Relaxed structures from a DFT study of an adlayer of atomic F on Si-terminated CoSi2(111)

They can include metastable forms and reference structures, such as a clean host or a free molecule. Learned potentials proposed many of the starting structures, and made any amorphous part.

A slab (Co36F13Si72), relaxed in rev-vdW-DF2 with the first 54 atoms held:
121
Lattice="11.3475 0 0 -5.6737 9.8272 0 0 0 27.5" pbc="T T F"
Si 0 2.184 6
Si 3.783 2.184 6
Si 7.565 2.184 6
Si -1.891 5.46 6
Si 1.891 5.46 6
Si 5.674 5.46 6
Si -3.782 8.735 6
Si 0 8.735 6
Si 3.783 8.735 6
Co 1.891 1.092 6.772
Co 5.674 1.092 6.772
Co 9.456 1.092 6.772
Co 0 4.368 6.772
Co 3.783 4.368 6.772
Co 7.565 4.368 6.772
Co -1.891 7.643 6.772
Co 1.891 7.643 6.772
Co 5.674 7.643 6.772
Si 0 0 7.544
Si 3.783 0 7.544
Si 7.565 0 7.544
Si -1.891 3.276 7.544
Si 1.891 3.276 7.544
Si 5.674 3.276 7.544
Si -3.783 6.552 7.544
Si 0 6.552 7.544
Si 3.783 6.552 7.544
Si 1.891 1.092 9.088
Si 5.674 1.092 9.088
Si 9.456 1.092 9.088
Si 0 4.368 9.088
Si 3.783 4.368 9.088
Si 7.565 4.368 9.088
Si -1.891 7.643 9.088
Si 1.891 7.643 9.088
Si 5.674 7.643 9.088
Co 0 0 9.861
Co 3.783 0 9.861
Co 7.565 0 9.861
Co -1.891 3.276 9.861
Co 1.891 3.276 9.861
Co 5.674 3.276 9.861
Co -3.783 6.552 9.861
Co 0 6.552 9.861
Co 3.783 6.552 9.861
Si 0 2.184 10.633
Si 3.783 2.184 10.633
Si 7.565 2.184 10.633
Si -1.891 5.46 10.633
Si 1.891 5.46 10.633
Si 5.674 5.46 10.633
Si -3.782 8.735 10.633
Si 0 8.735 10.633
Si 3.783 8.735 10.633
Si 0.008 0.002 12.13
Si 3.805 0.023 12.14
Si 7.595 0.015 12.145
Si -1.876 3.313 12.139
Si 5.684 3.285 12.146
Si -3.759 6.567 12.146
Si 1.911 3.318 12.155
Si 0.026 6.542 12.152
Si 3.767 6.551 12.161
Co 0.01 2.231 12.849
Co 3.788 2.212 13.035
Co 7.6 2.207 13.023
Co -1.851 5.482 13.048
Co 5.679 5.487 13.02
Co -3.772 8.792 13.016
Co 0.032 8.762 13.017
Co 3.793 8.764 13.026
Co 1.868 5.468 13.124
Si 1.853 1.147 13.54
Si 5.699 1.112 13.523
Si -1.879 7.679 13.518
Si 5.684 7.664 13.514
Si 9.524 1.125 13.569
Si 3.786 4.377 13.593
Si 7.565 4.38 13.553
Si 1.909 7.652 13.612
Si -0.007 4.281 13.773
Si 0.015 1.896 15.126
Si 3.778 1.33 15.221
Si 7.645 1.341 15.249
Si -1.971 4.742 15.239
Si 5.666 4.62 15.302
Si 0.006 7.914 15.289
Si -3.784 8.047 15.255
Si 3.803 7.989 15.311
Si 1.887 4.677 15.382
Co 5.703 0.269 15.585
Co 7.559 3.481 15.643
Co 5.703 6.816 15.566
Co -1.941 6.911 15.586
Co 9.695 0.337 15.704
Co 1.704 0.445 15.695
Co 3.749 3.501 15.685
Co 1.914 6.854 15.838
Co -0.169 3.85 16.121
Si 5.685 2.403 16.613
Si 3.87 5.74 16.614
Si 7.524 5.794 16.577
Si -1.917 9.054 16.579
Si 1.94 9.081 16.585
Si 5.739 8.86 16.703
Si 2.259 2.252 17.078
Si 9.171 2.983 17.144
F 9.641 1.442 17.579
F 0.927 3.047 17.736
F -0.379 5.41 17.662
Si 0.931 6.408 17.84
F 2.161 9.376 18.15
F 5.749 2.417 18.217
F 4.189 5.764 18.186
F 7.522 5.892 18.177
F -2.037 9.05 18.174
F 5.673 8.807 18.302
F 2.943 1.856 18.471
F 9.074 3.611 18.609
F 0.237 7.625 18.608
F 1.74 5.619 18.961

A slab (Co36F13Si72), relaxed in rev-vdW-DF2 with the first 54 atoms held:
121
Lattice="11.3475 0 0 -5.6737 9.8272 0 0 0 27.5" pbc="T T F"
Si 0 2.184 6
Si 3.783 2.184 6
Si 7.565 2.184 6
Si -1.891 5.46 6
Si 1.891 5.46 6
Si 5.674 5.46 6
Si -3.782 8.735 6
Si 0 8.735 6
Si 3.783 8.735 6
Co 1.891 1.092 6.772
Co 5.674 1.092 6.772
Co 9.456 1.092 6.772
Co 0 4.368 6.772
Co 3.783 4.368 6.772
Co 7.565 4.368 6.772
Co -1.891 7.643 6.772
Co 1.891 7.643 6.772
Co 5.674 7.643 6.772
Si 0 0 7.544
Si 3.783 0 7.544
Si 7.565 0 7.544
Si -1.891 3.276 7.544
Si 1.891 3.276 7.544
Si 5.674 3.276 7.544
Si -3.783 6.552 7.544
Si 0 6.552 7.544
Si 3.783 6.552 7.544
Si 1.891 1.092 9.088
Si 5.674 1.092 9.088
Si 9.456 1.092 9.088
Si 0 4.368 9.088
Si 3.783 4.368 9.088
Si 7.565 4.368 9.088
Si -1.891 7.643 9.088
Si 1.891 7.643 9.088
Si 5.674 7.643 9.088
Co 0 0 9.861
Co 3.783 0 9.861
Co 7.565 0 9.861
Co -1.891 3.276 9.861
Co 1.891 3.276 9.861
Co 5.674 3.276 9.861
Co -3.783 6.552 9.861
Co 0 6.552 9.861
Co 3.783 6.552 9.861
Si 0 2.184 10.633
Si 3.783 2.184 10.633
Si 7.565 2.184 10.633
Si -1.891 5.46 10.633
Si 1.891 5.46 10.633
Si 5.674 5.46 10.633
Si -3.782 8.735 10.633
Si 0 8.735 10.633
Si 3.783 8.735 10.633
Si 0.027 0.004 12.138
Si -1.863 3.247 12.149
Si 1.895 3.272 12.142
Si 5.708 3.252 12.139
Si -3.769 6.531 12.129
Si 3.778 6.531 12.138
Si -1.853 9.815 12.136
Si 1.92 9.819 12.142
Si 0.022 6.522 12.155
Co 0.037 2.18 13.04
Co 3.822 2.175 12.985
Co 7.608 2.161 13.026
Co -1.883 5.413 12.959
Co 5.687 5.428 12.986
Co -3.737 8.724 13.001
Co 0.033 8.729 13.021
Co 3.817 8.732 13.009
Co 1.893 5.424 13.083
Si 1.914 1.084 13.541
Si -1.871 7.594 13.51
Si 1.911 7.643 13.519
Si 5.699 7.636 13.472
Si 5.69 1.096 13.582
Si 9.473 1.092 13.6
Si 3.79 4.353 13.555
Si 7.567 4.362 13.575
Si -0.038 4.373 13.662
Si 3.136 2.573 15.198
Si 4.934 5.901 15.178
Si -4.465 9.11 15.243
Si -0.651 2.518 15.262
Si 6.947 2.598 15.286
Si -2.559 5.771 15.309
Si 1.164 5.869 15.281
Si -0.7 9.14 15.261
Si 3.077 9.155 15.273
Co 4.946 8.059 15.524
Co 1.262 1.448 15.647
Co 6.734 4.795 15.65
Co -2.602 8.001 15.556
Co 1.169 8.054 15.578
Co 5.027 1.476 15.69
Co 3.07 4.753 15.721
Co 8.79 1.516 15.839
Co -0.618 4.676 15.878
Si 3.09 0.281 16.561
Si 6.881 0.328 16.624
Si 10.672 0.294 16.6
Si -0.725 7.006 16.596
Si 3.061 7.013 16.579
Si 6.83 6.965 16.562
Si 1.385 4.152 17.137
Si 4.888 4.207 17.073
F 4.858 2.622 17.578
F 1.28 2.593 17.67
Si 8.766 2.645 17.816
F -1.588 3.981 17.764
F 10.997 0.147 18.163
F 3.179 0.312 18.161
F 6.794 0.29 18.231
F -0.755 7.034 18.2
F 6.907 7.043 18.161
F 3.106 7.153 18.175
F 7.399 3.339 18.308
F 1.287 4.922 18.535
F 4.896 4.94 18.492
F 9.284 1.906 19.122

A slab (Co36F13Si72), relaxed in rev-vdW-DF2 with the first 54 atoms held:
121
Lattice="11.3475 0 0 -5.6737 9.8272 0 0 0 27.5" pbc="T T F"
Si 0 2.184 6
Si 3.783 2.184 6
Si 7.565 2.184 6
Si -1.891 5.46 6
Si 1.891 5.46 6
Si 5.674 5.46 6
Si -3.782 8.735 6
Si 0 8.735 6
Si 3.783 8.735 6
Co 1.891 1.092 6.772
Co 5.674 1.092 6.772
Co 9.456 1.092 6.772
Co 0 4.368 6.772
Co 3.783 4.368 6.772
Co 7.565 4.368 6.772
Co -1.891 7.643 6.772
Co 1.891 7.643 6.772
Co 5.674 7.643 6.772
Si 0 0 7.544
Si 3.783 0 7.544
Si 7.565 0 7.544
Si -1.891 3.276 7.544
Si 1.891 3.276 7.544
Si 5.674 3.276 7.544
Si -3.783 6.552 7.544
Si 0 6.552 7.544
Si 3.783 6.552 7.544
Si 1.891 1.092 9.088
Si 5.674 1.092 9.088
Si 9.456 1.092 9.088
Si 0 4.368 9.088
Si 3.783 4.368 9.088
Si 7.565 4.368 9.088
Si -1.891 7.643 9.088
Si 1.891 7.643 9.088
Si 5.674 7.643 9.088
Co 0 0 9.861
Co 3.783 0 9.861
Co 7.565 0 9.861
Co -1.891 3.276 9.861
Co 1.891 3.276 9.861
Co 5.674 3.276 9.861
Co -3.783 6.552 9.861
Co 0 6.552 9.861
Co 3.783 6.552 9.861
Si 0 2.184 10.633
Si 3.783 2.184 10.633
Si 7.565 2.184 10.633
Si -1.891 5.46 10.633
Si 1.891 5.46 10.633
Si 5.674 5.46 10.633
Si -3.782 8.735 10.633
Si 0 8.735 10.633
Si 3.783 8.735 10.633
Si 3.793 0.015 12.138
Si 7.588 0.016 12.144
Si -1.873 3.314 12.148
Si 1.912 3.314 12.144
Si 5.696 3.284 12.146
Si -5.654 9.826 12.132
Si 0.013 6.541 12.15
Si 3.782 6.546 12.15
Si -3.745 6.568 12.157
Co 0.013 2.229 12.852
Co 3.791 2.211 13.019
Co 7.608 2.207 13.033
Co 5.686 5.483 13.021
Co -3.766 8.781 13.042
Co -0.003 8.759 13.014
Co 3.804 8.768 13.005
Co -1.847 5.48 13.09
Co 1.868 5.465 13.076
Si 1.855 1.143 13.531
Si 5.704 1.111 13.514
Si 1.903 7.666 13.522
Si 5.689 7.659 13.523
Si 9.528 1.124 13.574
Si 3.783 4.379 13.59
Si 7.572 4.38 13.556
Si -1.884 7.665 13.602
Si 0.013 4.281 13.777
Si 0.026 1.883 15.128
Si 3.779 1.319 15.179
Si 7.64 1.329 15.262
Si 5.679 4.608 15.302
Si -1.898 4.758 15.296
Si 0.017 7.899 15.283
Si -3.771 8.006 15.282
Si 3.823 8.003 15.288
Si 1.946 4.663 15.354
Co 5.688 0.258 15.573
Co 7.602 3.491 15.626
Co 5.687 6.801 15.58
Co 1.964 6.874 15.58
Co 9.702 0.339 15.71
Co 1.722 0.417 15.682
Co 3.792 3.463 15.67
Co -1.901 6.883 15.837
Co -0.084 3.835 16.13
Si 5.707 2.39 16.601
Si 3.82 5.73 16.603
Si 7.495 5.756 16.607
Si 1.921 9.016 16.555
Si -1.933 9.11 16.591
Si 5.745 8.853 16.701
Si 2.323 2.216 17.077
Si 9.224 2.953 17.108
F 9.637 1.411 17.593
F 0.984 2.956 17.741
F -0.038 5.202 17.877
Si -0.949 6.571 17.89
F 2.17 9.262 18.118
F 5.821 2.41 18.201
F 7.197 5.689 18.18
F 3.792 5.779 18.208
F -2.031 9.179 18.197
F 0.186 7.617 18.339
F 5.699 8.813 18.302
F 3.04 1.873 18.467
F 9.119 3.622 18.557
F -1.849 6.426 19.185

A slab (Co36F15Si72), relaxed in rev-vdW-DF2 with the first 54 atoms held:
123
Lattice="11.3475 0 0 -5.6737 9.8272 0 0 0 27.5" pbc="T T F"
Si 0 2.184 6
Si 3.783 2.184 6
Si 7.565 2.184 6
Si -1.891 5.46 6
Si 1.891 5.46 6
Si 5.674 5.46 6
Si -3.782 8.735 6
Si 0 8.735 6
Si 3.783 8.735 6
Co 1.891 1.092 6.772
Co 5.674 1.092 6.772
Co 9.456 1.092 6.772
Co 0 4.368 6.772
Co 3.783 4.368 6.772
Co 7.565 4.368 6.772
Co -1.891 7.643 6.772
Co 1.891 7.643 6.772
Co 5.674 7.643 6.772
Si 0 0 7.544
Si 3.783 0 7.544
Si 7.565 0 7.544
Si -1.891 3.276 7.544
Si 1.891 3.276 7.544
Si 5.674 3.276 7.544
Si -3.783 6.552 7.544
Si 0 6.552 7.544
Si 3.783 6.552 7.544
Si 1.891 1.092 9.088
Si 5.674 1.092 9.088
Si 9.456 1.092 9.088
Si 0 4.368 9.088
Si 3.783 4.368 9.088
Si 7.565 4.368 9.088
Si -1.891 7.643 9.088
Si 1.891 7.643 9.088
Si 5.674 7.643 9.088
Co 0 0 9.861
Co 3.783 0 9.861
Co 7.565 0 9.861
Co -1.891 3.276 9.861
Co 1.891 3.276 9.861
Co 5.674 3.276 9.861
Co -3.783 6.552 9.861
Co 0 6.552 9.861
Co 3.783 6.552 9.861
Si 0 2.184 10.633
Si 3.783 2.184 10.633
Si 7.565 2.184 10.633
Si -1.891 5.46 10.633
Si 1.891 5.46 10.633
Si 5.674 5.46 10.633
Si -3.782 8.735 10.633
Si 0 8.735 10.633
Si 3.783 8.735 10.633
Si 7.577 0.001 12.168
Si 1.945 3.3 12.172
Si 5.702 3.261 12.183
Si 9.454 3.277 12.17
Si 0.001 6.529 12.175
Si 3.824 6.527 12.176
Si -3.767 6.569 12.201
Si -5.639 9.809 12.16
Si -1.897 9.813 12.179
Co 0.024 2.227 12.878
Co -0.011 8.745 12.948
Co 3.816 8.738 12.936
Co 3.814 2.181 12.967
Co 7.58 2.18 12.958
Co -1.893 5.442 12.963
Co 5.713 5.433 12.97
Co 1.909 5.472 12.987
Co -3.78 8.746 13.102
Si 1.889 1.143 13.576
Si 9.489 1.105 13.61
Si 1.904 7.668 13.555
Si 5.691 1.095 13.701
Si 0.022 4.36 13.723
Si 3.818 4.369 13.709
Si -1.863 7.609 13.706
Si 5.66 7.59 13.703
Si 7.562 4.348 13.792
Si 7.681 2.056 15.246
Si -0.022 2.19 15.167
Si 3.604 8.566 15.235
Si 3.662 1.935 15.287
Si -1.93 5.211 15.258
Si 1.993 5.217 15.293
Si -0.016 8.871 15.269
Si 5.805 5.514 15.377
Si -3.578 8.268 15.454
Co 1.667 0.684 15.784
Co 1.626 7.426 15.808
Co 9.627 0.901 15.898
Co 3.896 4.195 15.946
Co 5.577 7.739 15.918
Co 5.699 1.15 15.998
Co 0.116 4.288 16.006
Co -1.542 7.328 16.023
Co 7.551 4.155 16.178
Si 3.677 6.496 16.598
Si 1.921 2.917 16.652
Si -1.978 9.643 16.71
Si 1.966 9.667 16.663
Si 9.114 2.714 17.227
Si -0.065 0.398 17.382
Si -2.993 6.003 17.416
Si 0.134 7 17.564
F -0.891 3.58 17.697
F 4.686 4.065 17.898
F 5.924 1.977 18.016
Si 6.284 3.598 17.951
F 5.461 8.707 17.987
F 7.152 6.855 18.086
F 2.119 2.987 18.24
F 0.558 5.567 18.188
F 3.684 6.522 18.203
F 3.71 0.039 18.3
F 1.989 9.6 18.265
F 0.117 1.219 18.741
F 8.623 2.274 18.696
F -2.203 5.565 18.75
F 0.037 7.917 18.863
F 6.627 4.005 19.445

A slab (Co36F15Si72), relaxed in rev-vdW-DF2 with the first 54 atoms held:
123
Lattice="11.3475 0 0 -5.6737 9.8272 0 0 0 27.5" pbc="T T F"
Si 0 2.184 6
Si 3.783 2.184 6
Si 7.565 2.184 6
Si -1.891 5.46 6
Si 1.891 5.46 6
Si 5.674 5.46 6
Si -3.782 8.735 6
Si 0 8.735 6
Si 3.783 8.735 6
Co 1.891 1.092 6.772
Co 5.674 1.092 6.772
Co 9.456 1.092 6.772
Co 0 4.368 6.772
Co 3.783 4.368 6.772
Co 7.565 4.368 6.772
Co -1.891 7.643 6.772
Co 1.891 7.643 6.772
Co 5.674 7.643 6.772
Si 0 0 7.544
Si 3.783 0 7.544
Si 7.565 0 7.544
Si -1.891 3.276 7.544
Si 1.891 3.276 7.544
Si 5.674 3.276 7.544
Si -3.783 6.552 7.544
Si 0 6.552 7.544
Si 3.783 6.552 7.544
Si 1.891 1.092 9.088
Si 5.674 1.092 9.088
Si 9.456 1.092 9.088
Si 0 4.368 9.088
Si 3.783 4.368 9.088
Si 7.565 4.368 9.088
Si -1.891 7.643 9.088
Si 1.891 7.643 9.088
Si 5.674 7.643 9.088
Co 0 0 9.861
Co 3.783 0 9.861
Co 7.565 0 9.861
Co -1.891 3.276 9.861
Co 1.891 3.276 9.861
Co 5.674 3.276 9.861
Co -3.783 6.552 9.861
Co 0 6.552 9.861
Co 3.783 6.552 9.861
Si 0 2.184 10.633
Si 3.783 2.184 10.633
Si 7.565 2.184 10.633
Si -1.891 5.46 10.633
Si 1.891 5.46 10.633
Si 5.674 5.46 10.633
Si -3.782 8.735 10.633
Si 0 8.735 10.633
Si 3.783 8.735 10.633
Si 3.803 0.003 12.172
Si -1.881 3.26 12.175
Si 1.904 3.259 12.176
Si 5.701 3.286 12.186
Si -3.762 6.524 12.183
Si 0.024 6.54 12.177
Si 3.807 6.533 12.179
Si 1.913 9.824 12.179
Si 5.692 9.788 12.181
Co 0.008 2.156 12.94
Co 3.799 2.2 12.949
Co -3.745 8.699 12.937
Co 3.781 8.704 12.947
Co 0.015 8.756 12.925
Co 7.583 2.172 12.981
Co -1.87 5.445 12.967
Co 1.923 5.432 12.958
Co 5.685 5.472 13
Si 1.913 1.071 13.652
Si 5.678 1.116 13.717
Si 9.463 1.063 13.678
Si 0.007 4.335 13.654
Si 3.812 4.379 13.742
Si 7.573 4.373 13.689
Si -1.84 7.62 13.697
Si 1.867 7.633 13.674
Si 5.697 7.668 13.73
Si 3.739 2.158 15.235
Si 0.037 2.251 15.245
Si 2.002 5.347 15.249
Si -3.558 8.681 15.237
Si -0.058 8.93 15.231
Si 7.666 2.033 15.308
Si -2.014 5.388 15.296
Si 3.609 8.585 15.258
Si 5.614 5.688 15.37
Co 9.613 0.922 15.924
Co 7.425 4.276 15.919
Co 0.001 4.455 15.891
Co 1.822 0.981 15.956
Co -1.65 7.471 16.003
Co 1.641 7.512 15.992
Co 5.771 7.969 16.013
Co 5.655 1.248 16.094
Co 3.882 4.347 16.059
Si 9.472 3.211 16.541
Si 1.863 3.179 16.67
Si -3.751 6.569 16.684
Si 1.838 9.742 16.742
Si 3.706 0.531 17.199
Si 3.278 6.409 17.175
Si 0.176 6.863 17.54
Si -5.025 9.784 17.517
F 4.567 7.333 17.738
F -1.843 8.769 17.715
Si 5.774 2.535 17.949
F 6.956 3.705 17.925
F 10.55 0.58 17.996
F 4.536 3.639 18.044
F 0.013 5.282 17.958
F -1.811 3.18 18.145
F 1.718 3.282 18.266
F 7.563 6.418 18.286
F 2.144 9.806 18.325
F 2.812 5.855 18.615
F 3.544 1.177 18.674
F -4.479 9.202 18.897
F 0.08 7.556 18.97
F 5.976 1.989 19.423

A slab (Co36F18Si72), relaxed in rev-vdW-DF2 with the first 54 atoms held:
126
Lattice="11.3475 0 0 -5.6737 9.8272 0 0 0 27.5" pbc="T T F"
Si 0 2.184 6
Si 3.783 2.184 6
Si 7.565 2.184 6
Si -1.891 5.46 6
Si 1.891 5.46 6
Si 5.674 5.46 6
Si -3.782 8.735 6
Si 0 8.735 6
Si 3.783 8.735 6
Co 1.891 1.092 6.772
Co 5.674 1.092 6.772
Co 9.456 1.092 6.772
Co 0 4.368 6.772
Co 3.783 4.368 6.772
Co 7.565 4.368 6.772
Co -1.891 7.643 6.772
Co 1.891 7.643 6.772
Co 5.674 7.643 6.772
Si 0 0 7.544
Si 3.783 0 7.544
Si 7.565 0 7.544
Si -1.891 3.276 7.544
Si 1.891 3.276 7.544
Si 5.674 3.276 7.544
Si -3.783 6.552 7.544
Si 0 6.552 7.544
Si 3.783 6.552 7.544
Si 1.891 1.092 9.088
Si 5.674 1.092 9.088
Si 9.456 1.092 9.088
Si 0 4.368 9.088
Si 3.783 4.368 9.088
Si 7.565 4.368 9.088
Si -1.891 7.643 9.088
Si 1.891 7.643 9.088
Si 5.674 7.643 9.088
Co 0 0 9.861
Co 3.783 0 9.861
Co 7.565 0 9.861
Co -1.891 3.276 9.861
Co 1.891 3.276 9.861
Co 5.674 3.276 9.861
Co -3.783 6.552 9.861
Co 0 6.552 9.861
Co 3.783 6.552 9.861
Si 0 2.184 10.633
Si 3.783 2.184 10.633
Si 7.565 2.184 10.633
Si -1.891 5.46 10.633
Si 1.891 5.46 10.633
Si 5.674 5.46 10.633
Si -3.782 8.735 10.633
Si 0 8.735 10.633
Si 3.783 8.735 10.633
Si 3.82 0.007 12.179
Si 5.683 3.231 12.184
Si 9.46 3.242 12.189
Si 1.91 3.284 12.196
Si -3.743 6.518 12.179
Si 3.845 6.529 12.181
Si 0.013 6.552 12.193
Si -5.623 9.815 12.178
Si 1.918 9.81 12.197
Co 0.001 2.163 12.944
Co -1.865 5.416 12.939
Co 5.719 5.403 12.928
Co 1.928 5.501 12.929
Co -3.729 8.716 12.903
Co 3.859 8.708 12.929
Co 3.788 2.175 12.974
Co 7.563 2.165 12.974
Co -0.001 8.731 12.972
Si 0.058 4.364 13.723
Si 3.783 4.365 13.746
Si 5.751 7.59 13.735
Si 1.922 7.689 13.714
Si 1.889 1.08 13.75
Si 5.664 1.088 13.797
Si 9.45 1.065 13.751
Si 7.591 4.343 13.807
Si -1.883 7.592 13.772
Si -0.053 2.152 15.237
Si -1.837 5.345 15.227
Si 5.72 5.416 15.217
Si 1.916 5.637 15.227
Si -3.733 8.701 15.181
Si 3.989 8.673 15.204
Si 3.808 2.165 15.293
Si 7.495 2.218 15.274
Si -0.11 8.751 15.275
Co 1.777 1.065 15.992
Co 0.166 4.477 15.982
Co 3.685 4.503 15.983
Co 5.837 7.559 16.011
Co 1.973 7.986 16.034
Co 9.288 0.962 16.087
Co 5.673 1.061 16.098
Co -2.028 7.469 16.122
Co 7.617 4.463 16.195
Si 1.952 3.197 16.753
Si 0.08 6.737 16.801
Si 3.165 6.539 17.239
Si -0.226 0.606 17.284
Si 9.045 2.965 17.259
F -0.828 3.707 17.644
Si -3.045 6.085 17.692
F 4.73 6.82 17.669
F 5.945 8.912 17.681
Si 2.629 9.436 17.731
F 4.905 0.047 17.829
F 2.511 0.31 17.835
F 4.627 4.249 17.815
F 5.975 2.257 17.858
Si 6.253 3.88 17.876
Si -2.075 8.876 17.856
F 2.043 3.154 18.354
F 0.153 6.796 18.412
F 7.107 6.8 18.5
F 2.618 5.962 18.623
F 7.193 0.191 18.715
F -0.052 1.32 18.703
F 8.607 2.631 18.773
F -2.138 5.545 18.889
F 3.642 8.862 18.855
F 6.506 4.216 19.405
F -2.138 8.457 19.385

A slab (Co36F18Si72), relaxed in rev-vdW-DF2 with the first 54 atoms held:
126
Lattice="11.3475 0 0 -5.6737 9.8272 0 0 0 27.5" pbc="T T F"
Si 0 2.184 6
Si 3.783 2.184 6
Si 7.565 2.184 6
Si -1.891 5.46 6
Si 1.891 5.46 6
Si 5.674 5.46 6
Si -3.782 8.735 6
Si 0 8.735 6
Si 3.783 8.735 6
Co 1.891 1.092 6.772
Co 5.674 1.092 6.772
Co 9.456 1.092 6.772
Co 0 4.368 6.772
Co 3.783 4.368 6.772
Co 7.565 4.368 6.772
Co -1.891 7.643 6.772
Co 1.891 7.643 6.772
Co 5.674 7.643 6.772
Si 0 0 7.544
Si 3.783 0 7.544
Si 7.565 0 7.544
Si -1.891 3.276 7.544
Si 1.891 3.276 7.544
Si 5.674 3.276 7.544
Si -3.783 6.552 7.544
Si 0 6.552 7.544
Si 3.783 6.552 7.544
Si 1.891 1.092 9.088
Si 5.674 1.092 9.088
Si 9.456 1.092 9.088
Si 0 4.368 9.088
Si 3.783 4.368 9.088
Si 7.565 4.368 9.088
Si -1.891 7.643 9.088
Si 1.891 7.643 9.088
Si 5.674 7.643 9.088
Co 0 0 9.861
Co 3.783 0 9.861
Co 7.565 0 9.861
Co -1.891 3.276 9.861
Co 1.891 3.276 9.861
Co 5.674 3.276 9.861
Co -3.783 6.552 9.861
Co 0 6.552 9.861
Co 3.783 6.552 9.861
Si 0 2.184 10.633
Si 3.783 2.184 10.633
Si 7.565 2.184 10.633
Si -1.891 5.46 10.633
Si 1.891 5.46 10.633
Si 5.674 5.46 10.633
Si -3.782 8.735 10.633
Si 0 8.735 10.633
Si 3.783 8.735 10.633
Si 3.797 0.006 12.188
Si -1.882 3.267 12.186
Si 1.927 3.254 12.185
Si 5.677 3.261 12.188
Si -3.756 6.537 12.183
Si 0.011 6.548 12.186
Si 3.826 6.528 12.182
Si -5.632 9.799 12.182
Si 1.918 9.811 12.194
Co 0.023 2.172 12.902
Co 1.91 5.445 12.902
Co 5.711 5.448 12.95
Co 3.834 8.704 12.943
Co 3.791 2.18 13.006
Co 7.562 2.179 12.95
Co -1.88 5.453 12.952
Co -3.754 8.71 12.951
Co 0.002 8.739 12.951
Si 9.463 1.083 13.683
Si 0.022 4.353 13.735
Si 1.902 7.64 13.684
Si 1.882 1.074 13.762
Si 5.683 1.085 13.793
Si 3.793 4.387 13.761
Si 7.585 4.363 13.803
Si -1.879 7.629 13.804
Si 5.719 7.618 13.81
Si 0.011 2.209 15.177
Si 7.506 2.154 15.247
Si 1.869 5.437 15.178
Si -1.873 5.452 15.243
Si 3.851 8.699 15.24
Si -0.002 8.795 15.247
Si 3.795 2.184 15.306
Si 5.782 5.456 15.258
Si -3.731 8.646 15.258
Co 1.753 1.069 16.023
Co 9.467 1.116 15.955
Co 0.083 4.314 16.019
Co 3.733 4.511 16.022
Co 1.881 7.62 15.957
Co 5.717 1.064 16.115
Co 7.625 4.309 16.144
Co -1.816 7.624 16.145
Co 5.715 7.617 16.115
Si 2.004 3.216 16.775
Si 2.119 9.697 16.848
Si 8.992 2.878 17.309
Si 0.109 7.151 17.302
Si -0.296 0.735 17.413
Si -3.043 6.124 17.38
Si 2.993 6.446 17.426
F -0.932 3.59 17.738
F 0.203 5.562 17.733
F 2.398 0.324 17.829
F 4.706 4.318 17.825
Si 6.321 3.869 17.896
F 6.947 6.901 17.902
F 4.467 6.966 17.879
Si -2.082 8.974 17.896
F 5.657 9.023 17.866
F 4.812 0.232 18.009
F 5.988 2.271 18.012
F 2.111 3.154 18.376
F 2.096 9.709 18.457
F -0.048 1.438 18.821
F 8.501 2.491 18.793
F -2.342 5.721 18.765
F 2.504 5.877 18.832
F 0.198 7.77 18.787
F 6.599 4.358 19.38
F -2.367 8.489 19.381
